Relaxed surfaces of Zn2SiO4 (R-3)

Miller indices refer to the conventional cell with roughly a = 13.9 Å, c = 9.3 Å. A slab's termination, or an adsorbate's site, needn't be the most stable one. Unless it was free, the lattice is the bulk crystal's, which may come from another functional.

A (21-31) slab (72 O, 18 Si and 36 Zn atoms), relaxed in PBEsol:
126
Lattice="8.6324 0 0 0.6727 14.752 0 0 0 26.0096" pbc="T T F"
O 2.846 7.957 7.192
O 1.47 1.273 7.299
O 5.453 8.446 7.535
O 8.293 3.25 7.618
O 8.843 12.535 7.567
Zn 1.224 14.158 7.622
Zn 3.253 1.575 7.739
O 4.658 2.753 7.753
Zn 2.815 6.29 7.767
Zn 7.079 9.163 7.966
O 8.591 8.117 8.088
O 2.904 13.102 8.086
Si 4.003 8.553 8.184
Zn 2.194 11.319 8.282
Si 0.407 2.037 8.354
Zn 7.459 4.633 8.438
O 3.02 4.683 8.526
O 3.634 10.1 8.629
O 8.15 0.714 8.741
O 6.813 10.955 8.675
Si 4.469 3.903 8.853
O 5.681 5.036 8.905
Si 8.156 11.887 8.904
O 3.426 0.376 9.275
O 8.771 5.779 9.337
O 0.741 10.894 9.426
Si 8.587 7.424 9.533
O 3.979 7.516 9.548
Si 3.454 13.656 9.534
Zn 5.103 10.898 9.65
O 1.138 2.639 9.745
Zn 1.548 4.519 9.872
O 7.781 12.993 10.054
Zn 5.583 6.59 10.163
O 4.619 12.701 10.177
O 7.129 7.724 10.281
O 4.337 3.291 10.373
Zn 9.015 14.438 10.364
O 1.084 8.018 10.57
O 2.175 13.639 10.579
Zn 3.978 1.439 10.776
Zn 1.126 9.905 11.022
Zn 2.78 7.26 11.086
Zn 6.188 13.365 11.098
O 2.353 5.38 11.4
O 5.146 9.928 11.373
O 5.491 0.508 11.53
Zn 0.973 2.127 11.67
Zn 6.813 8.986 11.722
O 8.087 0.963 11.783
O 2.66 10.701 11.919
O 2.6 1.192 12.108
Zn 4.947 4.026 12.065
O 5.558 5.884 12.054
O 8.18 10.307 12.093
Zn 2.284 12.575 12.217
Si 6.624 1.176 12.493
Si 3.936 9.828 12.482
O 3.439 8.271 12.612
O 6.343 2.784 12.71
O 6.537 12.368 12.723
O 0.79 3.719 12.815
Si 2.078 4.745 12.898
Si 7.899 11.551 13.111
O 9.188 12.577 13.194
O 3.441 3.928 13.287
O 3.635 13.512 13.299
O 6.538 8.025 13.397
Si 2.681 0.368 13.516
Si 6.042 6.468 13.528
Zn 7.694 3.721 13.793
O 6.705 0.352 13.901
O 1.798 5.989 13.917
Zn 5.031 12.269 13.944
O 4.42 10.412 13.955
O 7.318 5.595 14.09
O 1.219 0.581 14.227
Zn 3.165 7.31 14.287
Zn 9.005 14.169 14.34
O 3.814 1.036 14.48
O 4.832 6.368 14.637
O 7.625 10.916 14.609
Zn 3.79 2.931 14.912
Zn 7.197 9.036 14.924
Zn 8.852 6.391 14.988
Zn 5.328 0.105 15.233
O 7.803 2.657 15.43
O 8.893 8.278 15.44
Zn 0.963 1.858 15.646
O 5.641 13.005 15.637
O 2.849 8.572 15.729
O 5.359 3.595 15.833
Zn 4.395 9.706 15.847
O 2.197 3.303 15.955
Zn 8.43 11.777 16.138
O 8.84 13.657 16.264
Zn 4.875 5.398 16.36
Si 6.524 2.64 16.476
O 5.999 8.78 16.462
Si 1.39 8.872 16.477
O 0.605 5.402 16.584
O 5.879 1.168 16.734
O 1.207 10.517 16.673
Si 1.822 4.409 17.106
O 4.297 11.26 17.105
Si 5.509 12.392 17.157
O 1.155 0.83 17.268
O 3.165 5.341 17.334
O 6.344 6.196 17.38
O 6.958 11.613 17.484
Zn 2.519 11.663 17.572
Zn 7.784 4.977 17.728
Si 0.938 14.259 17.656
Si 5.975 7.743 17.825
O 7.074 3.194 17.924
O 1.387 8.179 17.922
Zn 2.899 7.133 18.043
Zn 7.163 10.006 18.242
O 5.32 13.543 18.257
Zn 6.725 14.721 18.27
Zn 0.121 2.138 18.388
O 1.135 3.761 18.442
O 1.685 13.046 18.391
O 4.525 7.85 18.475
O 7.835 0.271 18.711
O 7.132 8.339 18.818

A (21-31) slab (72 O, 18 Si and 36 Zn atoms), relaxed in PBEsol:
126
Lattice="8.6324 0 0 0.6727 14.752 0 0 0 26.6238" pbc="T T F"
O 1.862 1.717 7.465
O 8.372 12.535 7.71
O 2.671 7.81 7.784
O 8.408 3.217 7.915
O 5.419 8.097 7.866
Zn 1.184 13.708 7.882
Zn 3.576 1.561 8.024
O 5.024 2.709 8.186
Zn 2.155 6.115 8.325
O 8.6 8.453 8.348
Zn 6.838 9.179 8.257
O 2.93 13.173 8.259
Si 0.684 2.031 8.522
Zn 1.663 9.559 8.496
Si 4.025 8.253 8.637
O 8.528 0.604 8.793
Zn 7.673 4.579 8.797
O 3.254 4.679 8.789
O 3.584 9.802 8.995
O 6.694 10.869 9.094
Si 8.047 11.844 9.122
Si 4.675 3.902 9.175
O 0.397 5.995 9.266
O 5.935 4.95 9.4
O 0.733 10.908 9.532
O 3.525 0.362 9.565
Si 8.662 7.551 9.723
Si 3.439 13.66 9.701
Zn 4.869 10.88 9.931
O 4.055 7.32 10.02
O 1.187 2.566 10.077
O 7.821 12.938 10.343
Zn 2.218 4.099 10.369
O 4.581 12.689 10.419
O 7.241 7.686 10.534
Zn 9.035 14.454 10.489
Zn 5.703 6.497 10.571
O 4.249 3.33 10.715
O 1.221 8.186 10.661
O 2.198 13.699 10.811
Zn 3.928 1.396 11.097
Zn 1.13 10.111 11.243
Zn 6.179 13.338 11.292
Zn 2.746 7.244 11.466
O 5.102 9.847 11.654
O 5.454 0.467 11.824
O 2.263 5.38 11.775
O 8.052 0.907 11.985
Zn 0.901 2.105 11.997
Zn 6.809 9.005 11.966
O 2.674 10.769 12.174
O 8.191 10.317 12.34
O 5.586 5.829 12.419
Zn 2.314 12.676 12.43
O 2.573 1.247 12.46
Zn 4.961 3.965 12.451
Si 6.619 1.116 12.756
Si 3.893 9.837 12.764
O 6.364 2.728 13.003
O 3.327 8.308 12.985
O 6.536 12.359 12.972
O 0.771 3.679 13.2
Si 2.05 4.711 13.281
Si 7.928 11.585 13.342
O 9.206 12.617 13.424
O 6.651 7.988 13.639
O 3.614 13.568 13.621
O 3.442 3.937 13.651
Si 2.686 0.428 13.868
Si 6.085 6.459 13.86
O 6.732 0.297 14.164
Zn 7.664 3.62 14.194
O 4.392 10.467 14.205
Zn 5.017 12.331 14.173
O 1.787 5.979 14.284
O 7.304 5.527 14.45
O 1.254 0.637 14.639
Zn 9.076 14.191 14.626
Zn 3.169 7.291 14.658
O 3.851 1.077 14.799
O 7.715 10.916 14.849
O 4.876 6.449 14.97
Zn 7.232 9.052 15.158
Zn 3.799 2.958 15.332
Zn 8.848 6.185 15.381
Zn 5.377 0.148 15.527
O 7.78 2.597 15.813
O 5.729 12.966 15.909
O 8.757 8.11 15.963
Zn 0.943 1.842 16.135
O 2.737 8.61 16.09
Zn 4.275 9.799 16.053
O 5.396 3.607 16.204
O 2.157 3.358 16.281
Zn 7.76 12.197 16.255
O 8.791 13.73 16.547
O 5.923 8.976 16.604
Zn 5.109 5.416 16.692
Si 6.539 2.636 16.923
Si 1.316 8.745 16.901
O 5.78 1.182 17.058
O 0.612 5.388 17.092
O 4.043 11.346 17.223
O 0.949 10.301 17.358
Si 5.303 12.394 17.449
Si 1.93 4.452 17.502
O 3.284 5.427 17.53
O 6.394 6.494 17.629
O 0.778 0.94 17.831
O 6.724 11.616 17.834
Zn 2.305 11.717 17.827
Si 5.952 8.043 17.987
Zn 8.314 6.737 18.128
Si 0.661 14.265 18.102
O 1.378 7.843 18.276
Zn 7.823 10.181 18.299
O 7.047 3.123 18.365
Zn 3.14 7.117 18.367
O 4.954 13.587 18.438
Zn 6.402 14.735 18.6
Zn 0.161 2.588 18.742
O 1.57 13.079 18.709
O 4.559 8.198 18.758
O 7.307 8.486 18.839
O 1.606 3.761 18.914
O 8.116 14.579 19.159

A (11-20) slab (48 O, 12 Si and 24 Zn atoms), relaxed in PBEsol:
84
Lattice="8.6324 0 0 3.326 8.6644 0 0 0 27.988" pbc="T T F"
O 7.435 1.01 7.023
O 2.252 1.875 7.246
Zn 0.604 1.215 7.277
O 3.189 4.388 7.309
Si 2.597 3.153 8.16
Zn 3.693 5.717 8.436
Si 7.081 1.272 8.593
O 6.766 2.877 8.902
O 9.963 3.667 9.138
O 5.784 0.413 9.151
Zn 8.144 4.113 9.215
O 8.514 0.889 9.293
O 7.849 6.008 9.312
O 3.66 2.691 9.378
Zn 9.303 7.22 9.367
O 5.269 5.518 9.471
O 6.071 8.064 9.495
O 11.109 6.587 9.586
Zn 3.913 0.831 9.79
Zn 5.262 3.6 9.868
Si 6.413 6.579 9.971
Zn 1.691 3.476 11.049
Zn 0.441 0.628 11.06
Si 2.603 6.466 11.227
O 6.617 6.449 11.606
O 9.71 7.008 11.632
O 5.756 3.528 11.746
O 8.397 3.965 11.658
O 2.836 4.92 11.717
O 4.317 0.822 11.777
O 1.865 1.732 11.816
O 3.724 7.477 11.816
O 7.449 1.436 11.946
Zn 6.039 0.177 12.322
Si 7.203 3 12.31
Zn 8.295 5.836 12.332
Si 3.111 1.265 12.785
Zn 4.284 4.127 12.839
Zn 5.295 7.053 12.894
O 2.617 0.016 13.719
O 3.563 2.545 13.729
O 7.161 3.124 13.951
O 4.798 5.54 14.037
O 8.396 6.119 14.259
O 9.342 8.648 14.269
Zn 6.663 1.612 15.094
Zn 7.674 4.537 15.149
Si 8.847 7.399 15.203
Zn 3.664 2.829 15.656
Si 4.756 5.664 15.678
Zn 5.919 8.487 15.666
O 4.509 7.228 16.042
O 8.234 1.188 16.172
O 6.202 5.136 16.242
O 10.093 6.933 16.172
O 7.641 7.843 16.211
O 9.122 3.745 16.271
O 3.561 4.7 16.33
O 2.248 1.657 16.357
O 5.342 2.215 16.382
Si 9.355 2.198 16.761
Zn 10.267 5.189 16.939
Zn 11.518 8.037 16.928
Si 5.546 2.086 18.017
Zn 6.696 5.064 18.12
Zn 8.046 7.834 18.198
O 0.849 2.077 18.402
O 5.887 0.601 18.493
O 6.69 3.147 18.517
Zn 2.655 1.444 18.621
O 8.299 5.973 18.61
O 4.11 2.656 18.676
O 3.444 7.775 18.695
Zn 3.814 4.552 18.773
O 1.996 4.997 18.85
O 6.174 8.251 18.837
O 5.192 5.788 19.086
Si 4.877 7.392 19.395
Zn 8.266 2.948 19.552
Si 9.361 5.511 19.828
O 8.769 4.276 20.679
O 9.706 6.789 20.743
Zn 11.355 7.45 20.712
O 4.523 7.654 20.965

A (3-1-21) slab (72 O, 18 Si and 36 Zn atoms), relaxed in PBEsol:
126
Lattice="8.6324 0 0 -0.6727 14.752 0 0 0 26.1016" pbc="T T F"
O 8.105 4.178 7.046
O 2.83 0.238 7.108
O 5.504 9.043 7.203
Zn 2.066 1.855 7.401
O 2.773 9.584 7.417
Zn 7.767 5.851 7.627
O 3.176 3.318 7.99
Zn 1.811 8.122 7.967
O 6.635 2.208 8.084
Zn 4.898 2.699 8.064
Si 4.149 9.015 8.072
O 0.178 7.388 8.209
Zn 6.54 10.173 8.207
Si 7.954 3.196 8.32
O 0.536 2.117 8.425
O 3.403 12.929 8.378
O 3.641 7.494 8.548
O 6.937 11.915 8.47
Si 2.701 14.338 8.487
Zn 6.343 0.439 8.939
O 6.588 6.674 8.897
O 4.516 0.772 9.058
Si 7.783 7.624 9.517
O 4.49 9.876 9.499
O 7.152 14.313 9.455
Si 3.109 3.914 9.578
Zn 4.775 6.404 9.564
O 7.794 4.031 9.733
O 4.705 4.405 9.699
O 2.09 5.109 9.679
O 7.45 9.188 9.733
Zn 3.818 11.678 9.692
O 1.571 14.378 9.715
Zn 0.698 0.729 9.805
Si 6.85 12.727 9.835
O 5.361 12.676 10.544
O 2.919 2.68 10.664
Zn 0.522 5.169 10.707
Zn 6.213 3.916 10.861
O -0.196 6.953 10.853
O 8.007 12.279 10.926
Zn 4.278 1.33 10.984
Zn 1.218 12.979 11.037
O 2.433 11.489 11.181
O 5.198 7.225 11.32
Zn 4.784 9.147 11.264
Zn 7.747 10.381 11.266
O 0.134 1.584 11.421
O 6.121 1.999 11.364
O 0.665 9.622 12.117
Zn 1.609 2.582 12.161
Si 7.375 1.379 12.261
O 6.107 10.138 12.294
Zn 4.885 13.425 12.262
O 3.396 14.701 12.264
O 1.038 4.383 12.449
Si 2.08 10.424 12.388
O 6.183 4.997 12.473
O 3.257 9.294 12.487
Zn 0.118 7.829 12.61
O 6.44 14.571 12.631
Si 5.767 6.587 12.705
O 0.951 13.941 12.735
Si 2.865 0.018 13.397
O 7.009 7.415 13.366
O 1.52 6.785 13.471
Zn 7.841 13.527 13.492
O 2.449 1.607 13.628
O 4.703 12.062 13.614
O 7.595 2.221 13.652
Si 5.88 10.932 13.713
Si 1.258 5.225 13.841
O 4.564 6.655 13.837
Zn 3.074 7.932 13.84
O 1.853 11.218 13.808
Zn 7.023 4.022 13.941
O 7.295 11.734 13.985
O 2.511 4.605 14.738
O -0.134 5.02 14.681
Zn 0.213 10.975 14.835
Zn 3.175 12.209 14.837
O 2.762 14.132 14.782
O 5.527 9.868 14.921
Zn 4.354 5.274 15.117
Zn 6.742 8.377 15.065
Zn 2.419 2.688 15.241
O -0.048 9.077 15.176
O -0.477 14.403 15.248
Zn 8.11 1.435 15.395
O 5.713 3.924 15.438
O 2.598 8.68 15.557
Zn 7.935 5.875 16.297
Si 1.11 8.629 16.266
O 6.542 1.495 16.423
O 3.928 2.199 16.403
O 0.839 2.573 16.369
O 6.388 6.978 16.387
Zn 4.142 9.679 16.41
O 0.51 12.168 16.369
Zn 3.857 0.2 16.537
Si 5.523 2.69 16.523
O 0.808 7.043 16.646
O 3.47 11.48 16.603
Si 0.177 13.732 16.584
O 4.117 5.832 17.044
Zn 2.289 6.165 17.162
O 1.372 14.682 17.205
Si 5.259 7.018 17.614
O 1.022 9.441 17.632
O 4.318 13.862 17.554
O 8.096 4.487 17.676
O 4.556 8.427 17.724
Si 0.679 3.408 17.782
Zn 1.42 11.183 17.895
O 7.782 13.968 17.893
Zn 3.735 3.905 18.037
O 1.998 4.396 18.018
Si 3.811 12.341 18.03
O 5.456 3.286 18.112
Zn 6.149 13.234 18.135
Zn 0.865 0.753 18.474
Zn 6.567 4.749 18.701
O 5.187 11.772 18.685
O 2.456 12.313 18.899
O 5.802 6.366 18.994
O 0.527 2.426 19.056

A (01-12) slab (72 O, 18 Si and 36 Zn atoms), relaxed in PBEsol:
126
Lattice="8.6324 0 0 0 13.9587 0 0 0 26.9424" pbc="T T F"
O 7.667 8.019 7.124
O 1.556 9.064 7.267
Zn 3.345 9.262 7.6
Zn 6.567 9.463 7.627
O 3.254 11.258 7.578
O 5.975 11.284 7.701
O 2.98 2.085 7.75
O 5.45 4.875 8.1
Si 0.273 8.362 8.082
O 4.982 13.534 8.06
Zn 1.376 10.878 8.227
Si 4.55 11.959 8.297
Zn 6.832 12.981 8.307
O 4.903 8.694 8.382
Zn 4.628 1.462 8.511
O 6.302 2.381 8.793
O 8.015 4.176 8.769
O 2.3 4.471 8.941
Zn 3.901 5.401 8.878
O 8.381 9.769 8.86
O 8.326 13.855 8.954
Zn 8.122 1.983 9.064
Si 2.532 2.82 9.104
Si 6.421 4.045 9.063
O 0.784 7.302 9.235
Zn 0.65 5.323 9.516
O 1.177 2.206 9.825
O 1.384 11.936 9.783
O 4.457 11.746 9.924
Si 4.536 8.441 9.984
O 3.773 2.501 10.135
O 4.23 6.859 10.159
Si 0.117 12.881 10.239
O 3.078 9.213 10.251
O 7.404 11.934 10.446
Zn 7.457 9.988 10.566
O 6.183 4.483 10.673
Zn 2.844 11.101 10.789
Zn 1.499 8.124 10.885
O 5.799 8.961 10.901
Zn 5.636 12.574 11.236
O 5.997 0.423 11.311
O 0.649 5.07 11.506
Zn 4.913 5.663 11.56
O 0.6 13.677 11.557
Zn 0.966 1.662 11.66
O 0.225 9.38 11.802
Zn 3.889 2.785 11.984
Zn 7.589 4.183 11.99
O 3.306 4.698 12.033
O 7.805 2.247 12.055
O 2.158 7.08 12.357
Si 6.545 1.296 12.537
Si 1.919 5.44 12.47
O 2.783 11.609 12.625
O 2.385 1.887 12.904
Zn 5.75 8.525 12.857
O 5.415 11.745 13.01
O 5.379 2.313 13.103
O 5.601 6.611 13.101
Zn 1.274 12.755 13.12
O 4.143 9.47 13.448
Si 8.615 9.838 13.367
O 8.488 11.468 13.495
Si 4.016 11.1 13.576
O 7.031 0.369 13.841
O 7.252 4.666 13.839
Zn 2.725 8.183 13.822
O 7.216 9.193 13.933
O 1.613 5.092 14.039
Zn 6.881 12.413 14.085
O 1.216 9.329 14.318
Si 6.086 5.684 14.406
Si 2.08 1.54 14.472
O 1.84 13.858 14.586
O 0.692 2.282 14.909
O 4.827 4.732 14.888
Zn 5.043 2.796 14.953
Zn 0.11 4.194 14.959
O 3.774 11.558 15.14
Zn 3.032 5.317 15.282
Zn 7.719 1.317 15.382
O 3.35 1.91 15.436
O 3.399 7.261 15.385
O 6.634 6.556 15.632
Zn 6.995 8.364 15.707
O 6.832 11.977 16.041
Zn 2.499 12.814 16.057
Zn 1.154 9.837 16.154
O 6.448 2.496 16.27
Zn 5.174 10.95 16.376
O 5.227 9.004 16.496
Si 3.881 8.057 16.703
O 0.92 11.725 16.692
O 8.401 0.12 16.783
O 0.226 4.478 16.808
O 8.174 9.192 17.018
Si 8.095 12.497 16.959
O 2.821 4.773 17.118
O 2.615 9.002 17.16
Zn 3.349 1.656 17.426
O 3.215 13.636 17.707
Si 1.466 4.159 17.838
Si 6.21 2.934 17.88
Zn 4.509 4.996 17.878
O 1.699 2.508 18.001
O 4.305 7.083 17.989
Zn 0.098 1.578 18.064
O 6.329 4.598 18.149
O 4.25 11.169 18.082
O 4.617 2.804 18.174
Zn 8.003 5.517 18.432
Zn 5.799 7.957 18.636
Si 8.081 8.979 18.645
O 7.728 12.244 18.561
Zn 2.622 10.061 18.716
O 7.181 2.105 18.842
O 7.649 7.404 18.882
Si 3.726 12.576 18.86
O 1.018 4.894 19.192
O 6.656 9.654 19.241
Zn 6.064 11.475 19.315
Zn 0.653 11.676 19.342
O 0.745 9.68 19.365
O 2.443 11.874 19.675
O 4.964 12.919 19.819
